Relaxed surfaces of Ba4FeNbO8 (P21/c)

Miller indices refer to the conventional cell with roughly a = 7.6 Å, b = 6.1 Å, c = 21.1 Å, beta = 98.0°. A slab's termination, or an adsorbate's site, needn't be the most stable one. Unless it was free, the lattice is the bulk crystal's, which may come from another functional.

A (102) slab (32 Ba, 8 Fe, 8 Nb and 64 O atoms, net moment 20 μB), relaxed in r2SCAN+U:
112
Lattice="6.0048 0 0 0 27.5668 0 0 0 27.2337" pbc="T T F"
O 1.313 13.444 7.481
O 1.692 27.228 7.481
Nb 1.477 0.97 8.719
O 5.945 2 8.748
Ba 4.464 4.163 8.736
Nb 1.528 14.754 8.719
O 3.065 15.783 8.749
Ba 4.546 17.947 8.736
Ba 1.564 11.286 9.049
Ba 1.44 25.069 9.049
O 2.94 2.03 9.165
Ba 4.255 8.542 9.192
O 0.065 15.814 9.165
Ba 4.754 22.325 9.192
O 2.333 5.249 9.428
O 0.671 19.033 9.428
O 4.115 11.146 9.576
O 4.895 24.93 9.576
O 5.455 6.38 9.684
O 1.764 8.428 9.663
O 3.554 20.163 9.683
O 1.24 22.212 9.664
Fe 1.278 6.627 10.005
Fe 1.726 20.411 10.005
O 1.781 13.72 10.256
O 1.224 27.504 10.256
Ba 4.573 0.555 10.674
Ba 4.436 14.338 10.674
Ba 1.598 3.513 11.298
Fe 4.706 10.956 11.341
Ba 1.407 17.297 11.297
Fe 4.304 24.739 11.341
O 4.587 3.568 11.381
O 0.58 11.111 11.355
O 4.422 17.352 11.381
O 2.424 24.895 11.355
O 4.346 9.108 11.789
O 4.663 22.891 11.789
O 1.397 6.291 11.985
O 1.607 20.075 11.985
Ba 4.538 6.281 12.175
Ba 4.471 20.064 12.175
Ba 1.592 8.997 12.343
Ba 1.412 22.781 12.343
O 4.088 12.259 12.555
O 4.922 26.043 12.555
Ba 1.516 13.004 12.776
Ba 1.489 26.788 12.776
O 3.14 1.63 12.875
O 5.913 1.645 12.944
O 3.096 15.429 12.944
O 5.87 15.414 12.875
Nb 4.538 2.931 13.187
Nb 4.471 16.715 13.187
O 2.954 4.421 13.541
O 0.05 18.204 13.541
O 5.957 4.42 13.692
O 3.052 18.203 13.692
Nb 1.535 5.909 14.045
Nb 1.469 19.693 14.045
O 2.91 7.196 14.288
O 0.095 20.979 14.288
O 0.137 7.211 14.358
O 2.868 20.994 14.358
Ba 4.49 9.619 14.456
Ba 4.519 23.402 14.457
O 1.918 10.366 14.676
O 1.087 24.149 14.677
Ba 4.413 13.626 14.89
Ba 4.596 27.409 14.89
Ba 1.536 2.56 15.059
Ba 1.469 16.344 15.058
O 4.401 2.549 15.247
O 4.609 16.332 15.247
O 1.66 13.517 15.443
O 1.346 27.3 15.443
O 1.584 5.273 15.852
Ba 4.6 5.326 15.936
O 5.426 11.513 15.877
Fe 1.3 11.668 15.891
O 1.42 19.057 15.852
Ba 4.41 19.109 15.935
O 3.584 25.296 15.877
Fe 1.705 25.451 15.891
Ba 1.571 8.285 16.558
Ba 1.434 22.068 16.559
O 4.227 8.902 16.976
O 4.783 22.686 16.977
Fe 4.282 2.212 17.228
Fe 4.728 15.996 17.228
O 0.551 16.244 17.55
O 4.768 0.411 17.569
O 2.455 2.462 17.55
O 4.242 14.195 17.569
O 1.891 11.479 17.656
O 1.113 25.262 17.656
O 5.339 3.59 17.804
O 3.672 17.374 17.804
Ba 1.254 0.299 18.041
Ba 1.751 14.082 18.041
O 5.942 6.808 18.069
O 3.068 20.592 18.068
Ba 4.442 11.338 18.183
Ba 4.568 25.121 18.184
Ba 1.463 4.677 18.498
O 2.943 6.841 18.485
Nb 4.48 7.869 18.513
Ba 1.542 18.46 18.498
O 0.062 20.624 18.486
Nb 4.53 21.653 18.514
O 4.694 9.18 19.751
O 4.315 22.963 19.751

A (102) slab (32 Ba, 8 Fe, 8 Nb and 64 O atoms, net moment 20 μB), relaxed in r2SCAN+U:
112
Lattice="6.0048 0 0 0 27.5668 0 0 0 26.3761" pbc="T T F"
O 4.371 3.781 8.138
O 4.636 17.564 8.137
Ba 1.567 3.661 8.24
O 0.519 11.108 8.188
Ba 1.436 17.444 8.239
O 2.483 24.891 8.188
Fe 4.743 10.865 8.328
Fe 4.264 24.649 8.328
O 4.276 9.106 8.639
O 4.73 22.889 8.639
O 1.543 6.192 8.784
O 1.46 19.974 8.783
Ba 4.538 6.353 8.947
Ba 4.468 20.137 8.946
Ba 1.633 9.011 9.181
O 3.828 12.119 9.245
Ba 1.524 13.231 9.221
Ba 1.369 22.795 9.18
O 5.179 25.902 9.245
Ba 1.478 27.015 9.22
O 5.975 1.789 9.518
O 3.032 15.572 9.518
O 3.101 1.698 9.699
O 5.906 15.481 9.698
Nb 4.527 2.976 9.831
Nb 4.48 16.759 9.831
O 5.958 4.465 10.332
O 3.049 18.248 10.332
O 2.974 4.41 10.419
O 0.029 18.193 10.418
Nb 1.541 5.947 10.786
Nb 1.461 19.73 10.786
O 0.143 7.255 10.994
O 2.859 21.038 10.994
O 2.982 7.141 11.074
O 0.02 20.924 11.073
Ba 4.519 9.4 11.357
Ba 4.398 13.641 11.43
Ba 4.488 23.183 11.357
Ba 4.609 27.424 11.431
O 1.911 10.062 11.555
O 1.092 23.846 11.555
Ba 1.489 2.511 11.713
Ba 1.513 16.294 11.712
O 1.804 13.303 11.886
O 1.198 27.086 11.886
O 4.63 2.545 12.003
O 4.378 16.329 12.003
O 5.438 11.555 12.327
O 3.569 25.338 12.327
Fe 1.298 11.569 12.476
Fe 1.705 25.352 12.476
O 1.397 5.258 12.596
O 1.604 19.041 12.596
Ba 4.592 5.447 12.712
Ba 4.415 19.231 12.711
Ba 1.59 8.337 13.665
Ba 1.413 22.12 13.665
O 4.401 8.526 13.779
O 4.607 22.308 13.779
Fe 4.3 2.215 13.899
Fe 4.708 15.998 13.899
O 2.435 2.228 14.048
O 0.567 16.011 14.048
O 1.628 11.239 14.372
O 1.374 25.022 14.372
O 4.806 0.481 14.489
O 4.201 14.264 14.49
Ba 4.492 11.272 14.663
Ba 4.515 25.055 14.663
O 4.913 3.722 14.82
O 4.095 17.505 14.819
Ba 1.396 0.143 14.948
Ba 1.607 13.926 14.948
Ba 1.517 4.383 15.019
Ba 1.486 18.166 15.019
O 5.985 6.642 15.301
O 3.022 20.426 15.3
O 3.146 6.529 15.38
O 5.862 20.312 15.38
Nb 4.545 7.836 15.589
Nb 4.464 21.619 15.589
O 2.956 9.318 16.043
O 5.977 9.372 15.956
O 0.046 23.1 16.044
O 3.03 23.156 15.956
Nb 1.526 10.806 16.545
Nb 1.477 24.589 16.544
O 0.1 12.084 16.676
O 2.903 25.868 16.676
O 2.974 11.993 16.857
O 0.029 25.776 16.857
O 0.824 1.663 17.131
O 2.178 15.446 17.131
Ba 4.525 0.55 17.156
Ba 4.636 4.771 17.196
Ba 4.482 14.334 17.155
Ba 4.371 18.554 17.196
Ba 1.537 7.428 17.429
Ba 1.466 21.212 17.429
O 4.545 7.591 17.591
O 4.461 21.373 17.591
O 1.274 4.676 17.735
O 1.728 18.46 17.735
Fe 1.74 2.916 18.047
Fe 1.263 16.7 18.047
Ba 4.57 10.121 18.137
Ba 4.438 23.904 18.137
O 3.521 2.674 18.185
O 1.369 10.001 18.238
O 5.486 16.458 18.185
O 1.634 23.784 18.238

A (100) slab (32 Ba, 8 Fe, 8 Nb and 64 O atoms, net moment 20 μB), relaxed in r2SCAN+U:
112
Lattice="6.0048 0 0 0 21.0408 0 0 0 31.2546" pbc="T T F"
Ba 4.402 7.781 7.975
Ba 4.605 18.305 7.975
O 2.059 8.034 8.574
O 0.942 18.561 8.577
Ba 1.548 5.614 9.635
O 4.514 5.901 9.607
Ba 1.454 16.139 9.635
O 4.495 16.425 9.606
O 5.384 9.113 9.687
O 3.624 19.634 9.688
O 3.116 3.37 9.916
O 5.912 3.381 9.854
O 3.096 13.906 9.853
O 5.892 13.894 9.914
Fe 1.264 8.98 10.014
Fe 1.739 19.504 10.016
Ba 4.712 0.838 10.36
Ba 4.297 11.36 10.357
O 1.129 0.059 10.741
Nb 4.536 4.272 10.708
O 1.878 10.575 10.736
Nb 4.472 14.796 10.707
O 1.424 7.677 11.472
O 1.579 18.2 11.473
Ba 4.537 7.623 11.799
Ba 4.471 18.144 11.8
Ba 1.523 2.83 11.937
O 2.951 5.292 11.921
Ba 1.481 13.353 11.936
O 0.053 15.815 11.92
O 6.002 5.268 11.955
O 3.006 15.791 11.955
O 4.549 2.838 12.266
O 4.46 13.359 12.263
O 4.244 10.312 12.96
O 4.764 20.831 12.963
Nb 1.524 6.205 13.107
Nb 1.48 16.726 13.108
Ba 1.637 9.694 13.338
Ba 1.367 20.214 13.341
Fe 4.287 1.498 13.643
Fe 4.721 12.019 13.64
O 0.571 11.93 13.849
O 2.433 1.409 13.853
O 0.136 7.234 13.987
O 2.923 7.172 13.97
O 0.08 17.692 13.971
O 2.867 17.755 13.989
O 1.476 4.736 14.305
O 1.528 15.257 14.303
Ba 4.591 4.827 14.517
Ba 4.416 15.348 14.518
O 5.031 2.191 15.194
O 3.977 12.712 15.191
Ba 4.537 8.99 15.37
Ba 4.471 19.51 15.372
Ba 1.535 2.59 15.885
Ba 1.468 13.111 15.882
O 2.028 9.389 16.06
O 0.975 19.91 16.063
Ba 1.589 6.755 16.74
Ba 1.414 17.275 16.742
O 4.477 6.844 16.95
O 4.529 17.364 16.952
O 3.139 4.346 17.267
O 5.925 4.409 17.284
O 3.083 14.928 17.283
O 5.868 14.866 17.265
O 5.435 10.171 17.401
O 3.573 20.692 17.404
Fe 1.284 10.082 17.611
Fe 1.719 20.602 17.614
Ba 4.64 1.886 17.917
Ba 4.368 12.406 17.913
Nb 4.526 5.375 18.147
Nb 4.481 15.894 18.148
O 1.242 1.269 18.294
O 1.761 11.79 18.291
O 1.546 8.742 18.988
O 1.456 19.261 18.99
O 2.999 6.312 19.3
O 5.953 6.288 19.333
Ba 4.525 8.751 19.317
O 0.003 16.83 19.3
O 3.053 16.806 19.334
Ba 4.482 19.268 19.319
Ba 1.535 3.957 19.455
Ba 1.468 14.476 19.454
O 4.426 3.903 19.783
O 4.58 14.421 19.781
O 4.879 1.004 20.518
Nb 1.534 7.308 20.547
O 4.13 11.522 20.512
Nb 1.468 17.825 20.548
Ba 1.294 0.22 20.897
Ba 1.709 10.742 20.895
Fe 4.266 2.6 21.24
Fe 4.741 13.117 21.238
O 0.114 8.21 21.338
O 2.888 18.727 21.339
O 2.909 8.199 21.4
O 0.092 18.716 21.401
O 2.381 2.467 21.568
O 1.511 5.679 21.648
Ba 4.551 5.966 21.619
O 0.62 12.987 21.566
O 1.492 16.196 21.648
Ba 4.455 16.482 21.62
O 5.062 3.545 22.679
O 3.942 14.06 22.676
Ba 1.399 3.799 23.28
Ba 1.602 14.316 23.28

A (101) slab (32 Ba, 8 Fe, 8 Nb and 64 O atoms, net moment 20 μB), relaxed in r2SCAN+U:
112
Lattice="6.0048 0 0 0 23.3307 0 0 0 31.1568" pbc="T T F"
Ba 1.597 4.692 8.33
O 4.422 4.99 8.295
O 5.975 2.673 9.161
O 3.135 2.605 9.281
Ba 4.626 19.511 9.304
O 1.562 7.098 9.527
Nb 4.554 3.741 9.71
Ba 4.565 7.201 9.716
O 0.95 19.944 9.813
O 4.28 9.931 10.056
O 0.535 11.964 10.066
Fe 4.758 11.705 10.165
Ba 4.717 0.369 10.429
O 3.636 21.305 10.519
O 0.009 5.051 10.639
Ba 1.633 9.65 10.552
O 2.998 4.99 10.699
Fe 1.754 21.303 10.866
O 1.127 23.026 11.065
Ba 1.532 2.742 11.36
Nb 1.563 6.319 11.388
O 3.864 12.697 11.38
O 4.563 18.152 11.438
Ba 1.53 13.703 11.635
Ba 1.47 18.02 11.577
O 4.634 2.767 11.68
O 0.175 7.585 11.946
O 2.987 7.455 11.996
O 3.09 15.895 12.467
O 5.924 15.831 12.577
Ba 4.518 9.547 12.746
O 1.588 20.495 12.664
Nb 4.491 17.022 13.034
Ba 4.502 20.576 12.974
O 1.428 5.296 13.055
Ba 4.624 5.329 13.092
O 1.919 10.149 13.132
O 4.763 0.106 13.278
Fe 4.313 1.952 13.391
O 2.456 1.961 13.614
O 0.076 18.347 13.809
O 3.064 18.357 13.816
Ba 1.368 23.043 13.815
Ba 4.402 13.628 13.861
O 5.432 11.391 14.24
O 1.806 13.177 14.256
Fe 1.286 11.352 14.395
Ba 1.569 7.836 14.613
O 5.037 3.093 14.673
Ba 1.521 16.155 14.72
Nb 1.503 19.664 14.655
O 4.419 8.149 14.948
O 4.436 16.157 14.98
Ba 1.538 3.719 15.159
O 0.097 20.802 15.178
O 2.898 20.877 15.153
O 3.106 5.853 16.002
O 5.907 5.928 15.977
Ba 4.465 23.011 15.996
O 1.568 10.573 16.175
O 1.585 18.581 16.207
Ba 4.483 10.575 16.435
O 0.967 0.306 16.483
Nb 4.5 7.066 16.5
Ba 4.434 18.893 16.542
Fe 4.718 15.378 16.76
O 4.198 13.553 16.899
O 0.572 15.339 16.915
Ba 4.636 3.687 17.34
O 2.94 8.373 17.34
O 5.928 8.383 17.347
Ba 1.602 13.102 17.294
O 3.548 1.438 17.542
Fe 1.691 1.448 17.765
O 1.24 3.294 17.877
O 4.085 16.58 18.023
Nb 1.513 9.708 18.121
Ba 1.38 21.401 18.063
O 4.576 21.434 18.101
Ba 1.502 6.154 18.181
Ba 1.486 17.183 18.408
O 4.415 6.235 18.492
O 0.079 10.899 18.578
O 2.914 10.835 18.688
O 5.829 19.145 19.209
O 3.017 19.275 19.159
O 1.37 0.632 19.475
Ba 4.473 13.027 19.52
Ba 4.533 8.71 19.578
O 1.441 8.578 19.717
Ba 4.472 0.657 19.795
O 2.139 14.033 19.775
Nb 4.441 20.41 19.767
O 4.877 3.704 20.091
Fe 4.25 5.427 20.289
O 3.006 21.74 20.457
O 5.995 21.679 20.516
O 2.368 5.426 20.637
Ba 4.371 17.079 20.603
Ba 1.287 3.03 20.726
Fe 1.246 15.025 20.99
O 5.469 14.766 21.089
O 1.724 16.798 21.099
O 5.053 6.786 21.342
Ba 1.439 19.529 21.439
Nb 1.45 22.988 21.445
O 4.442 19.631 21.628
O 2.869 0.794 21.874
Ba 1.378 7.22 21.851
O 0.029 0.726 21.994
Ba 4.407 22.037 22.825
O 1.582 21.739 22.861

A (10-2) slab (32 Ba, 8 Fe, 8 Nb and 64 O atoms, net moment 20 μB), relaxed in r2SCAN+U:
112
Lattice="6.0048 0 0 0 24.1147 0 0 0 28.0022" pbc="T T F"
O 5.975 3.963 8.043
O 3.032 16.02 8.043
O 3.052 3.862 8.064
Ba 1.533 10.464 8.069
O 5.956 15.919 8.064
Ba 1.469 22.522 8.069
O 3.858 10.977 8.457
O 5.149 23.035 8.457
Nb 4.521 4.004 9.143
Nb 4.486 16.061 9.143
Ba 1.551 5.769 9.161
Ba 1.451 17.827 9.162
Ba 1.487 2.23 9.329
Ba 1.515 14.288 9.329
O 4.443 5.961 9.415
Ba 4.411 8.59 9.443
O 4.565 18.018 9.415
Ba 4.596 20.647 9.442
Fe 4.379 0.094 9.729
O 4.634 2 9.682
O 1.739 8.505 9.684
O 0.519 11.889 9.659
Fe 4.628 12.151 9.73
O 4.373 14.057 9.682
O 1.263 20.562 9.684
O 2.483 23.947 9.659
O 2.961 4.024 10.841
O 0.041 16.081 10.841
O 0.087 4.117 10.858
O 2.916 16.174 10.858
O 4.064 11.682 11.443
O 4.943 23.739 11.443
Fe 1.264 8.147 11.535
Fe 1.738 20.204 11.535
O 5.405 8.328 11.608
O 3.602 20.385 11.608
O 1.627 6.312 11.885
O 1.375 18.369 11.885
Ba 4.534 5.905 12.122
Ba 4.473 17.963 12.122
Ba 1.44 11.646 12.161
Ba 1.562 23.703 12.16
Nb 1.55 4.075 12.285
Nb 1.452 16.133 12.285
O 1.469 2.184 12.376
O 1.534 14.242 12.376
Ba 4.603 2.13 12.554
Ba 4.404 14.188 12.554
O 1.881 9.164 12.977
O 1.121 21.221 12.978
Ba 4.382 9.829 13.404
Ba 4.625 21.886 13.404
O 2.939 4.324 13.607
O 0.181 4.431 13.645
O 0.063 16.382 13.608
O 2.821 16.489 13.645
O 3.183 0.018 14.357
O 5.941 0.126 14.394
O 5.824 12.076 14.357
O 3.066 12.183 14.394
Ba 1.624 6.679 14.597
Ba 1.379 18.736 14.598
O 4.125 7.344 15.024
O 4.882 19.401 15.023
Ba 1.601 2.318 15.451
Ba 1.402 14.376 15.451
O 4.47 2.265 15.625
O 4.537 14.322 15.626
Nb 4.552 0.374 15.717
Nb 4.455 12.431 15.717
Ba 4.565 4.861 15.842
Ba 4.443 16.919 15.842
Ba 1.472 10.602 15.88
Ba 1.531 22.659 15.88
O 4.378 10.196 16.116
O 4.629 22.253 16.116
O 0.601 8.18 16.393
O 2.401 20.237 16.393
Fe 4.742 8.36 16.465
Fe 4.265 20.417 16.466
O 1.94 4.826 16.559
O 1.063 16.883 16.559
O 3.087 0.333 17.144
O 5.92 12.39 17.144
O 5.964 0.426 17.16
O 3.043 12.484 17.161
O 1.633 2.45 18.319
Fe 1.377 4.355 18.272
O 5.486 4.617 18.344
O 4.266 8.001 18.317
O 1.37 14.507 18.32
Fe 1.626 16.413 18.273
O 3.521 16.675 18.345
O 4.742 20.059 18.317
Ba 1.594 7.916 18.558
O 1.563 10.545 18.587
Ba 1.408 19.973 18.559
O 1.44 22.602 18.587
Ba 4.488 2.22 18.674
Ba 4.519 14.277 18.675
Ba 4.455 10.736 18.842
Ba 4.553 22.794 18.842
Nb 1.519 0.444 18.858
Nb 1.484 12.502 18.858
O 2.148 5.529 19.545
O 0.854 17.587 19.545
O 0.048 0.587 19.937
Ba 4.472 6.043 19.933
O 2.954 12.644 19.938
Ba 4.535 18.1 19.934
O 2.973 0.485 19.958
O 0.029 12.542 19.959
